Relaxed structures from a DFT study of a Si dangling bond (backed by two Si and one Ge, a centre of the Pb family) near the interface of SiO2 on Si0.75Ge0.25(001) strained to Si

They can include metastable forms and reference structures, such as a clean host or a free molecule. Learned potentials proposed many of the starting structures, and made any amorphous part.

A reaction's end (ClGe20H7O69Si113), relaxed in r2SCAN:
210
Lattice="10.8886 0 0 0 10.8886 0 0.5327 0.1803 30.2467" pbc="T T T"
O 8.336 2.711 0.243
O 2.824 8.199 0.152
Si 4.413 4.111 0.631
Si 1.669 7.102 0.594
Si 3.944 9.321 0.629
Si 1.29 1.277 0.706
Si 9.151 9.101 0.741
Si 7.258 1.566 0.755
Si 9.452 3.778 0.835
Si 7.46 7.377 0.752
Si 2.823 5.413 1.839
Si 5.59 8.203 1.936
Si 2.835 0.041 1.967
Si 5.692 2.769 2.047
Si 8.329 5.525 1.96
Si 0.104 8.204 1.961
Si 8.298 10.849 2.085
Si 0.055 2.605 2.174
Si 4.223 1.406 3.318
Si 1.508 4.072 3.309
Si 4.212 6.776 3.251
Si 1.476 9.556 3.337
Si 7.007 4.152 3.389
Si 9.707 6.808 3.367
Si 6.859 9.553 3.399
Si 9.617 1.277 3.511
Si 2.877 8.173 4.643
Si 2.883 2.764 4.7
Ge 0.147 5.413 4.75
Ge 5.541 5.449 4.734
Si 8.304 8.19 4.7
Si 8.317 2.758 4.771
Ge 0.128 10.822 4.832
Ge 5.515 10.913 4.78
Ge 1.521 1.402 6.137
Si 4.196 4.082 6.146
Ge 1.542 6.837 6.119
Ge 6.951 6.843 6.133
Si 4.159 9.503 6.129
Ge 6.935 1.413 6.166
Si 9.667 4.064 6.167
Si 9.615 9.479 6.181
Si 0.133 2.735 7.545
Si 5.551 2.76 7.538
Si 8.308 5.433 7.51
Si 2.875 5.451 7.529
Si 5.551 8.198 7.514
Si 11.008 8.155 7.522
Si 2.842 10.876 7.513
Si 8.299 10.89 7.534
Si 4.178 1.383 8.85
Si 9.644 1.378 8.899
Si 1.517 4.08 8.886
Si 6.952 4.088 8.887
Si 4.211 6.836 8.895
Si 9.655 6.793 8.872
Si 1.479 9.519 8.876
Si 6.923 9.538 8.882
Si 8.303 8.166 10.211
Ge 5.515 10.909 10.241
Si 2.883 2.743 10.255
Si 8.304 2.75 10.275
Ge 5.578 5.447 10.278
Ge 11.008 5.414 10.269
Si 2.856 8.205 10.26
Ge 10.997 10.87 10.281
Si 9.596 9.49 11.634
Ge 1.536 1.377 11.668
Ge 6.873 1.421 11.663
Si 4.218 4.076 11.673
Si 9.657 4.065 11.692
Ge 1.517 6.813 11.669
Ge 6.981 6.837 11.69
Si 4.17 9.568 11.669
Si 8.174 10.816 12.95
Si 11.026 2.707 13.038
Si 5.553 8.234 12.995
Si 10.962 8.155 13.005
Si 5.551 2.799 13.132
Si 2.908 5.432 13.051
Si 8.346 5.441 13.086
Si 2.88 10.92 13.117
Si 9.549 1.276 14.198
Si 1.442 9.472 14.348
Si 1.544 4.06 14.385
Si 4.277 6.867 14.364
Si 6.866 9.523 14.44
Si 4.212 1.451 14.544
Si 6.986 4.135 14.487
Si 9.665 6.835 14.459
Si 10.814 10.768 15.562
Si 8.374 2.655 15.694
Si 2.827 8.136 15.704
Ge 11.103 5.457 15.77
Ge 5.776 5.718 15.841
Si 8.281 8.208 15.791
H 2.919 10.886 15.821
Si 3.002 2.989 15.931
Ge 5.581 10.927 15.934
O 0.75 1.118 16.235
H 2.491 0.344 16.324
Si 10.008 3.755 16.965
Si 4.208 4.589 17.086
Si 1.825 6.566 17.125
Si 9.408 9.738 17.101
Si 7.312 1.165 17.168
Si 4.07 9.465 17.152
O 2.256 2.617 17.406
Si 0.691 2.147 17.472
Ge 7.033 7.094 17.494
O 3.029 5.59 17.659
O 8.373 10.897 17.661
O 5.033 3.966 18.342
H 9.499 4.193 18.264
O 1.103 7.186 18.44
O 9.988 8.94 18.413
O 6.82 2.004 18.48
Si 5.482 8.47 18.646
Cl 2.8 10.328 18.587
O 11.095 1.311 18.769
Si 6.312 3.393 19.141
O 7.542 4.451 19.243
Si 10.651 7.672 19.189
O 9.621 6.411 19.279
Si 8.043 5.997 19.425
O 6.007 9.801 19.484
O 4.866 7.454 19.787
Si 10.857 1.291 20.363
O 5.793 3.104 20.624
O 9.273 1.207 20.741
O 11.084 8.179 20.66
O 0.609 2.652 20.918
O 4.65 0.769 21.021
O 7.733 6.349 20.993
Si 5.642 10.387 20.962
O 0.664 10.836 20.961
O 3.211 2.925 21.272
Si 4.588 7.641 21.378
Si 4.682 2.319 21.485
O 1.583 4.978 21.623
Si 10.936 9.48 21.605
O 7.017 10.885 21.628
O 3.052 7.251 21.686
Si 1.745 3.359 21.812
O 4.925 9.177 21.776
Si 8.575 0.255 21.864
O 9.348 9.72 21.851
O 5.519 6.663 22.259
Si 7.02 6.104 22.434
Si 2.326 6.085 22.538
O 6.996 4.537 22.87
O 5.189 2.521 23.013
O 0.786 9.216 23.009
O 8.751 0.956 23.301
O 1.464 2.861 23.319
O 3.453 5.25 23.347
O 1.339 6.733 23.633
O 7.721 6.955 23.619
Si 6.197 3.494 23.834
H 1.942 3.252 24.058
Si 0.669 8.1 24.17
O 10.025 7.782 24.487
Si 8.088 1.205 24.744
O 7.196 2.555 24.687
O 5.338 4.375 24.889
Si 3.914 5.125 24.879
Si 8.601 7.227 24.947
O 7.187 10.795 25.155
O 2.748 4.205 25.544
O 1.378 8.639 25.5
O 4.033 6.579 25.56
O 9.31 1.442 25.776
O 8.763 5.821 25.751
O 7.96 8.36 25.921
O 5.439 8.827 25.948
H 2.84 10.619 26.095
Si 6.884 9.551 26.157
O 0.756 2.694 26.393
Si 4.536 7.666 26.651
Si 2.151 9.455 26.661
Si 2.033 3.573 26.847
Si 10.155 2.244 26.886
O 9.363 3.621 27.234
Si 8.978 5.2 27.23
O 3.247 8.414 27.289
O 3.114 2.625 27.579
O 5.288 4.161 27.649
O 6.926 10.182 27.656
O 1.628 4.797 27.811
O 5.392 6.841 27.763
O 1.089 9.972 27.772
O 10.181 6.045 27.945
O 5.374 1.455 27.962
O 7.6 5.378 28.048
O 10.354 1.206 28.121
Si 4.57 2.827 28.247
Si 6.019 5.455 28.325
Si 6.156 0.244 28.716
Si 0.586 5.545 28.79
Si 11.027 10.776 28.802
O 9.918 9.753 29.409
O 1.39 6.75 29.506
O 5.103 10.213 29.537
H 7.71 7.326 29.563
O 7.226 0.951 29.692
O 4.425 3.121 29.836
O 10.934 4.466 29.856
O 5.77 5.37 29.933
H 2.343 2.406 29.965
O 0.971 0.338 30.109

A reaction's end (ClGe20H7O69Si113), relaxed in r2SCAN:
210
Lattice="10.8886 0 0 0 10.8886 0 0.5327 0.1803 30.2467" pbc="T T T"
O 8.337 2.703 0.244
O 2.822 8.191 0.15
Si 4.395 4.11 0.643
Si 1.662 7.098 0.593
Si 3.944 9.313 0.625
Si 1.286 1.271 0.706
Si 9.148 9.095 0.748
Si 7.256 1.561 0.754
Si 9.451 3.772 0.835
Si 7.459 7.371 0.759
Si 2.812 5.412 1.85
Si 5.588 8.199 1.938
Si 2.836 0.036 1.965
Si 5.69 2.767 2.047
Si 8.331 5.519 1.964
Si 0.104 8.2 1.965
Si 8.298 10.847 2.089
Si 0.057 2.603 2.175
Si 4.225 1.401 3.319
Si 1.507 4.067 3.319
Si 4.212 6.772 3.255
Si 1.481 9.551 3.339
Si 7.009 4.146 3.392
Si 9.71 6.801 3.372
Si 6.861 9.548 3.402
Si 9.622 1.273 3.513
Si 2.883 8.171 4.649
Si 2.888 2.758 4.705
Ge 5.545 5.445 4.738
Si 8.309 8.185 4.703
Si 8.323 2.753 4.773
Ge 0.15 5.409 4.758
Ge 0.136 10.819 4.836
Ge 5.521 10.91 4.781
Ge 1.533 1.394 6.145
Ge 1.549 6.832 6.124
Ge 6.958 6.838 6.138
Si 4.171 9.499 6.131
Ge 6.944 1.407 6.169
Si 4.204 4.077 6.151
Si 9.674 4.057 6.174
Si 9.623 9.475 6.184
Si 5.563 2.756 7.542
Si 2.884 5.447 7.535
Si 8.318 5.429 7.514
Si 5.56 8.195 7.52
Si 11.019 8.153 7.524
Si 2.864 10.873 7.521
Si 8.308 10.886 7.539
Si 0.142 2.727 7.552
Si 4.202 1.381 8.865
Si 9.655 1.37 8.909
Si 1.529 4.071 8.89
Si 6.966 4.082 8.89
Si 4.222 6.831 8.901
Si 9.667 6.79 8.874
Si 1.501 9.513 8.875
Si 6.934 9.536 8.888
Si 8.315 8.164 10.213
Si 2.901 2.741 10.264
Si 8.317 2.748 10.285
Ge 5.592 5.439 10.279
Ge 11.02 5.407 10.269
Si 2.868 8.2 10.268
Ge 5.543 10.912 10.264
Ge 11.027 10.865 10.278
Si 9.637 9.474 11.622
Ge 1.553 1.377 11.676
Ge 6.91 1.419 11.697
Si 4.238 4.072 11.684
Si 9.672 4.066 11.7
Ge 1.534 6.793 11.673
Ge 6.993 6.83 11.686
Si 4.181 9.569 11.675
Si 11.061 2.728 13.045
Si 10.966 8.115 13.007
Si 5.569 8.231 12.983
Si 8.275 10.83 12.951
Si 2.931 5.429 13.066
Si 8.352 5.436 13.091
Si 2.881 10.911 13.131
Si 5.553 2.791 13.155
Si 9.632 1.298 14.244
Si 1.446 9.444 14.324
Si 1.577 4.057 14.417
Si 4.276 6.888 14.371
Si 6.944 9.516 14.364
Si 6.989 4.146 14.501
Si 9.674 6.802 14.489
Si 4.208 1.425 14.557
Si 10.907 10.757 15.589
Si 8.4 2.669 15.691
Si 2.834 8.173 15.714
Ge 11.119 5.43 15.82
Ge 5.771 5.745 15.846
Si 8.283 8.205 15.783
Ge 5.678 10.917 15.808
Si 3.031 2.963 15.968
O 1.049 0.881 16.361
Si 10.087 3.643 16.98
Si 4.074 9.652 17.006
Si 7.322 1.174 17.123
Si 4.201 4.614 17.088
Si 9.412 9.753 17.067
Si 1.82 6.604 17.154
Si 0.796 2.02 17.483
O 2.314 2.623 17.469
Ge 6.949 7.19 17.497
H 3.196 10.747 17.474
O 8.385 10.916 17.639
O 3.031 5.624 17.667
H 9.626 4.016 18.329
O 6.777 2.009 18.419
O 5.003 3.992 18.36
O 9.984 8.96 18.383
O 1.096 7.214 18.486
Si 5.382 8.616 18.622
O 11.178 1.261 18.827
Si 6.3 3.396 19.104
O 7.53 4.461 19.165
O 9.581 6.412 19.188
Si 10.6 7.685 19.176
Si 8 6.017 19.38
O 5.95 9.915 19.487
O 4.884 7.542 19.778
Cl 2.566 9.601 19.793
H 2.974 10.766 20.176
Si 10.796 1.355 20.394
O 5.799 3.075 20.595
O 9.194 1.312 20.702
O 10.921 8.204 20.676
O 0.565 2.724 20.915
O 4.53 0.79 21.023
O 7.754 6.313 20.972
Si 5.609 10.456 20.98
O 0.494 10.924 21.13
O 3.185 2.983 21.224
Si 4.626 7.688 21.379
Si 4.646 2.363 21.463
O 6.928 0.204 21.626
O 1.582 5.039 21.623
Si 10.766 9.504 21.63
O 3.099 7.279 21.709
Si 8.504 0.358 21.834
Si 1.723 3.419 21.793
O 5.003 9.21 21.823
O 9.169 9.768 21.789
O 5.554 6.687 22.237
Si 7.044 6.1 22.417
Si 2.351 6.122 22.547
O 6.983 4.536 22.866
O 5.146 2.556 22.992
O 0.591 9.21 23.036
O 8.753 1.001 23.287
O 1.469 2.898 23.297
O 3.461 5.26 23.349
O 1.371 6.778 23.639
O 7.776 6.94 23.595
Si 6.175 3.499 23.827
H 1.949 3.284 24.038
Si 0.646 8.103 24.203
O 10.057 7.683 24.632
Si 8.077 1.21 24.734
O 7.158 2.541 24.674
O 5.329 4.373 24.897
Si 3.906 5.125 24.887
Si 8.583 7.187 24.975
O 7.192 10.783 25.127
O 2.734 4.203 25.537
O 1.412 8.711 25.468
O 4.025 6.575 25.573
O 9.293 1.448 25.771
O 8.666 5.777 25.782
O 7.928 8.346 25.909
O 5.419 8.836 25.944
Si 6.87 9.552 26.143
H 2.876 10.649 26.163
O 0.74 2.695 26.397
Si 4.532 7.668 26.657
Si 2.164 9.475 26.676
Si 2.02 3.573 26.845
Si 10.141 2.235 26.891
O 9.342 3.602 27.257
Si 8.948 5.177 27.259
O 3.239 8.407 27.297
O 3.104 2.628 27.577
O 6.917 10.196 27.636
O 5.271 4.169 27.659
O 1.62 4.802 27.805
O 5.404 6.848 27.76
O 1.085 9.962 27.781
O 10.166 6.033 27.934
O 5.363 1.46 27.971
O 10.343 1.188 28.115
O 7.591 5.351 28.112
Si 4.556 2.831 28.254
Si 6.004 5.457 28.345
Si 6.151 0.244 28.713
Si 0.574 5.543 28.785
Si 11.018 10.766 28.807
O 9.911 9.741 29.413
O 1.377 6.747 29.507
O 5.105 10.201 29.53
H 7.709 7.326 29.57
O 7.224 0.943 29.691
O 4.409 3.122 29.843
O 10.926 4.461 29.85
O 5.73 5.386 29.947
H 2.336 2.392 29.957
O 0.955 0.334 30.116

A reaction's end (ClGe20H7O69Si113), relaxed in r2SCAN:
210
Lattice="10.8886 0 0 0 10.8886 0 0.5327 0.1803 30.2467" pbc="T T T"
O 8.337 2.71 0.247
O 2.825 8.196 0.155
Si 4.417 4.114 0.633
Si 1.669 7.1 0.597
Si 3.944 9.319 0.632
Si 1.292 1.28 0.709
Si 9.153 9.104 0.742
Si 7.259 1.567 0.761
Si 9.455 3.777 0.835
Si 7.463 7.378 0.753
Si 2.825 5.413 1.843
Si 5.591 8.202 1.939
Si 2.834 0.04 1.971
Si 8.332 5.525 1.962
Si 0.105 8.203 1.963
Si 5.693 2.77 2.053
Si 8.299 10.849 2.091
Si 0.056 2.604 2.178
Si 4.223 1.405 3.324
Si 1.511 4.07 3.314
Si 4.214 6.774 3.255
Si 1.477 9.553 3.341
Si 7.01 4.152 3.394
Si 9.709 6.807 3.372
Si 6.86 9.55 3.405
Si 9.619 1.275 3.517
Si 2.879 8.17 4.648
Si 2.884 2.761 4.708
Ge 5.543 5.447 4.74
Si 8.305 8.187 4.707
Si 8.319 2.756 4.775
Ge 0.148 5.411 4.755
Ge 0.131 10.82 4.838
Ge 5.516 10.91 4.786
Ge 1.524 1.397 6.146
Ge 1.544 6.834 6.124
Ge 6.952 6.84 6.141
Si 4.16 9.498 6.135
Ge 6.938 1.411 6.171
Si 4.199 4.079 6.153
Si 9.669 4.059 6.173
Si 9.617 9.477 6.188
Si 5.555 2.757 7.545
Si 2.876 5.447 7.536
Si 8.31 5.428 7.517
Si 5.55 8.193 7.523
Si 11.012 8.152 7.527
Si 2.847 10.87 7.524
Si 8.299 10.887 7.542
Si 11.019 2.727 7.553
Si 4.189 1.376 8.86
Si 9.641 1.372 8.915
Si 1.518 4.071 8.888
Si 6.955 4.083 8.898
Si 4.211 6.831 8.907
Si 9.659 6.788 8.875
Si 1.48 9.516 8.886
Si 6.922 9.535 8.89
Si 8.303 8.161 10.211
Si 2.884 2.731 10.256
Si 8.301 2.745 10.294
Ge 5.577 5.437 10.29
Ge 11.011 5.405 10.269
Si 2.858 8.205 10.271
Ge 5.526 10.91 10.263
Ge 10.995 10.861 10.295
Si 9.59 9.475 11.643
Ge 1.54 1.369 11.676
Ge 6.882 1.415 11.703
Si 4.217 4.055 11.679
Si 9.664 4.062 11.701
Ge 1.519 6.802 11.668
Ge 6.985 6.834 11.69
Si 4.171 9.571 11.684
Si 11.046 2.713 13.045
Si 2.914 5.422 13.046
Si 10.948 8.123 13.003
Si 5.566 8.239 12.994
Si 8.202 10.813 12.987
Si 8.343 5.433 13.088
Si 2.867 10.91 13.139
Si 5.52 2.775 13.165
Si 9.604 1.271 14.226
Si 4.289 6.859 14.342
Si 1.432 9.443 14.328
Si 1.561 4.064 14.399
Si 6.973 4.13 14.48
Si 9.657 6.815 14.478
Si 6.859 9.528 14.458
Si 4.165 1.426 14.591
Si 10.902 10.768 15.591
Si 8.363 2.638 15.66
Si 2.811 8.106 15.66
Ge 11.092 5.425 15.794
Ge 5.792 5.737 15.834
Si 8.294 8.224 15.8
Si 3.009 2.998 15.97
Ge 5.543 10.924 15.96
O 1.014 0.995 16.256
Si 10.017 3.668 16.94
Si 4.24 4.613 17.097
Si 1.823 6.557 17.118
Si 3.999 9.451 17.108
Si 9.437 9.758 17.102
Si 7.317 1.169 17.152
Si 0.735 2.075 17.433
O 2.236 2.711 17.451
Ge 7.021 7.134 17.507
O 8.374 10.9 17.647
O 3.052 5.613 17.654
H 9.551 4.063 18.277
O 6.888 2.059 18.449
O 5.093 4.058 18.368
O 1.112 7.192 18.431
O 9.997 8.956 18.42
Cl 2.569 10.235 18.409
H 4.612 1.326 18.534
H 3.989 1.723 18.493
Si 5.424 8.499 18.629
O 11.095 1.28 18.742
Si 6.355 3.42 19.144
Si 10.664 7.681 19.181
O 7.586 4.474 19.273
O 9.634 6.419 19.255
Si 8.055 6.028 19.432
O 5.909 9.848 19.463
O 4.833 7.475 19.775
Si 10.874 1.282 20.34
O 5.833 3.061 20.612
O 9.294 1.209 20.733
O 11.093 8.176 20.659
O 0.646 2.642 20.874
O 0.681 10.831 20.949
O 7.762 6.391 21.002
Si 5.627 10.385 20.978
O 4.632 0.757 21.109
O 3.244 2.957 21.239
Si 4.584 7.632 21.374
Si 4.699 2.329 21.49
O 1.584 4.976 21.617
Si 10.951 9.48 21.602
O 7.035 10.869 21.579
O 3.049 7.253 21.695
Si 8.584 0.257 21.849
Si 1.767 3.357 21.781
O 4.951 9.156 21.794
O 9.365 9.727 21.854
O 5.516 6.633 22.227
Si 7.03 6.118 22.43
Si 2.32 6.082 22.539
O 7.028 4.55 22.864
O 5.194 2.563 23.017
O 0.801 9.214 23.007
O 8.727 0.965 23.286
O 1.494 2.835 23.284
O 3.448 5.251 23.35
O 1.325 6.725 23.629
O 7.696 6.979 23.628
Si 6.215 3.522 23.834
H 1.967 3.225 24.026
Si 0.666 8.098 24.166
O 10.016 7.794 24.47
Si 8.084 1.216 24.738
O 7.201 2.572 24.69
O 5.361 4.415 24.884
Si 3.92 5.135 24.88
Si 8.596 7.242 24.946
O 7.182 10.81 25.158
O 2.771 4.197 25.547
O 1.37 8.626 25.503
O 4.023 6.591 25.558
O 8.764 5.836 25.748
O 9.317 1.446 25.758
O 7.966 8.378 25.925
O 5.442 8.833 25.95
H 2.825 10.617 26.077
Si 6.884 9.563 26.159
O 0.761 2.697 26.382
Si 4.535 7.674 26.651
Si 2.143 9.454 26.655
Si 2.037 3.574 26.844
Si 10.158 2.249 26.873
O 9.365 3.626 27.219
Si 8.977 5.205 27.225
O 3.248 8.425 27.289
O 3.107 2.624 27.59
O 5.281 4.161 27.648
O 6.925 10.189 27.66
O 1.624 4.801 27.801
O 5.388 6.842 27.76
O 1.084 9.974 27.766
O 10.177 6.046 27.948
O 5.37 1.456 27.965
O 7.596 5.375 28.039
O 10.353 1.21 28.109
Si 4.566 2.828 28.251
Si 6.016 5.455 28.322
Si 6.154 0.247 28.721
Si 0.585 5.543 28.789
Si 11.026 10.784 28.796
O 9.919 9.763 29.411
O 1.391 6.745 29.508
O 5.103 10.213 29.541
H 7.711 7.325 29.565
O 7.223 0.954 29.699
O 4.43 3.121 29.841
O 10.936 4.461 29.853
O 5.771 5.371 29.93
H 2.352 2.417 29.981
O 0.976 0.349 30.098

A reaction's end (ClGe20H7O69Si113), relaxed in HSE06:
210
Lattice="10.8886 0 0 0 10.8886 0 0.5327 0.1803 30.2467" pbc="T T T"
O 2.832 8.185 0.177
O 8.335 2.707 0.275
Si 1.673 7.093 0.614
Si 3.95 9.308 0.648
Si 1.293 1.261 0.719
Si 4.407 4.118 0.65
Si 7.257 1.561 0.772
Si 7.472 7.372 0.788
Si 9.161 9.099 0.766
Si 9.451 3.771 0.859
Si 2.827 5.415 1.867
Si 2.833 0.024 1.983
Si 8.334 5.517 1.989
Si 0.11 8.195 1.98
Si 5.596 8.196 1.957
Si 5.689 2.764 2.057
Si 8.301 10.846 2.102
Si 0.064 2.596 2.184
Si 4.223 1.399 3.326
Si 1.515 4.062 3.324
Si 4.218 6.773 3.271
Si 7.007 4.142 3.403
Si 9.714 6.801 3.385
Si 1.483 9.543 3.355
Si 6.867 9.546 3.412
Si 9.624 1.272 3.523
Si 2.89 2.756 4.712
Ge 5.546 5.442 4.749
Si 2.887 8.168 4.66
Si 8.312 8.185 4.71
Si 8.325 2.752 4.779
Ge 0.156 5.404 4.762
Ge 0.136 10.816 4.844
Ge 5.521 10.909 4.786
Ge 1.551 6.829 6.131
Ge 6.96 6.837 6.144
Si 4.171 9.498 6.137
Ge 1.533 1.393 6.15
Ge 6.944 1.406 6.173
Si 4.203 4.074 6.158
Si 9.675 4.055 6.176
Si 9.621 9.472 6.191
Si 5.563 2.755 7.544
Si 2.884 5.443 7.54
Si 8.32 5.426 7.514
Si 5.559 8.194 7.523
Si 11.018 8.151 7.525
Si 2.865 10.87 7.524
Si 8.307 10.884 7.541
Si 0.14 2.726 7.553
Si 4.2 1.379 8.862
Si 9.652 1.37 8.907
Si 1.527 4.069 8.889
Si 6.966 4.079 8.887
Si 4.22 6.831 8.901
Si 9.665 6.789 8.872
Si 1.499 9.51 8.871
Si 6.933 9.534 8.888
Si 8.313 8.162 10.206
Si 2.899 2.739 10.257
Si 8.314 2.745 10.28
Ge 5.59 5.437 10.272
Ge 11.018 5.407 10.265
Si 2.864 8.198 10.264
Ge 5.541 10.911 10.261
Ge 11.023 10.863 10.271
Si 9.633 9.472 11.613
Ge 1.551 1.373 11.668
Ge 6.906 1.418 11.695
Si 4.234 4.069 11.674
Si 9.666 4.065 11.69
Ge 1.53 6.793 11.671
Ge 6.989 6.83 11.678
Si 4.174 9.569 11.667
Si 8.271 10.823 12.942
Si 11.054 2.726 13.029
Si 10.96 8.119 13.001
Si 5.56 8.23 12.971
Si 5.544 2.79 13.147
Si 2.93 5.425 13.054
Si 8.346 5.433 13.079
Si 2.876 10.908 13.123
Si 9.63 1.295 14.226
Si 1.442 9.446 14.317
Si 1.57 4.054 14.396
Si 4.271 6.885 14.356
Si 6.931 9.513 14.351
Si 4.198 1.423 14.546
Si 6.981 4.146 14.484
Si 9.661 6.804 14.472
Si 10.898 10.757 15.576
Si 8.392 2.664 15.66
Si 2.83 8.166 15.698
Ge 11.112 5.429 15.788
Ge 5.766 5.745 15.833
Si 8.262 8.198 15.767
Ge 5.665 10.912 15.797
Si 3.013 2.961 15.949
O 1.026 0.868 16.374
Si 10.073 3.646 16.943
Si 4.066 9.642 16.998
Si 9.394 9.748 17.037
Si 7.316 1.175 17.099
Si 4.188 4.609 17.067
Si 1.81 6.597 17.129
O 2.295 2.626 17.444
Si 0.778 2.03 17.47
Ge 6.937 7.186 17.493
H 3.177 10.729 17.46
O 3.018 5.619 17.642
O 8.376 10.916 17.607
O 4.998 3.988 18.333
H 9.6 4.034 18.282
O 9.969 8.946 18.343
O 6.777 2.02 18.387
O 1.077 7.21 18.452
Si 5.371 8.616 18.622
O 11.154 1.31 18.828
Si 6.291 3.396 19.083
Si 10.588 7.685 19.148
O 7.516 4.462 19.156
O 9.57 6.414 19.179
Si 7.994 6.012 19.379
O 5.942 9.911 19.483
O 4.884 7.542 19.778
Cl 2.584 9.603 19.788
H 2.993 10.76 20.184
Si 10.793 1.371 20.398
O 5.784 3.067 20.568
O 10.916 8.219 20.638
O 9.197 1.325 20.726
O 0.568 2.726 20.937
O 4.534 0.784 21.024
O 7.762 6.295 20.974
Si 5.611 10.45 20.977
O 0.496 10.926 21.098
O 3.184 2.975 21.234
Si 4.633 7.686 21.378
Si 4.647 2.357 21.454
O 6.935 0.191 21.615
O 1.587 5.034 21.649
Si 10.771 9.51 21.602
O 3.112 7.268 21.711
Si 8.506 0.355 21.838
Si 1.729 3.415 21.811
O 5.005 9.208 21.821
O 9.179 9.773 21.779
O 5.572 6.696 22.234
Si 7.054 6.098 22.42
Si 2.357 6.126 22.558
O 6.977 4.54 22.876
O 5.159 2.552 22.975
O 0.603 9.211 23.001
O 8.742 0.978 23.3
O 1.484 2.888 23.312
O 3.463 5.269 23.366
O 1.379 6.796 23.64
O 7.791 6.93 23.598
Si 6.172 3.494 23.824
H 1.942 3.288 24.055
Si 0.651 8.126 24.185
O 10.061 7.716 24.615
Si 8.075 1.21 24.742
O 7.156 2.536 24.667
O 5.315 4.345 24.899
Si 3.908 5.12 24.899
Si 8.599 7.201 24.973
O 7.19 10.793 25.158
O 1.411 8.752 25.443
O 2.725 4.217 25.554
O 4.05 6.567 25.58
O 9.293 1.467 25.768
O 8.708 5.801 25.789
O 7.933 8.356 25.902
O 5.427 8.832 25.969
Si 6.874 9.554 26.161
H 2.882 10.663 26.178
O 0.747 2.694 26.413
Si 4.532 7.663 26.667
Si 2.161 9.484 26.669
Si 10.143 2.241 26.893
Si 2.022 3.576 26.86
O 9.352 3.612 27.258
Si 8.963 5.189 27.263
O 3.227 8.401 27.278
O 3.117 2.64 27.584
O 5.296 4.161 27.672
O 6.912 10.194 27.656
O 1.615 4.79 27.829
O 5.388 6.841 27.78
O 1.078 9.959 27.774
O 5.359 1.457 28.002
O 10.175 6.032 27.96
O 10.337 1.179 28.106
O 7.597 5.373 28.095
Si 4.564 2.836 28.268
Si 6.013 5.458 28.351
Si 6.153 0.243 28.735
Si 0.579 5.538 28.811
Si 11.02 10.766 28.805
O 9.925 9.744 29.433
O 1.391 6.731 29.533
H 7.727 7.315 29.601
O 5.116 10.202 29.562
O 7.225 0.946 29.709
O 4.407 3.143 29.85
O 10.923 4.467 29.878
H 2.374 2.385 29.992
O 5.754 5.38 29.954
O 0.967 0.348 30.099
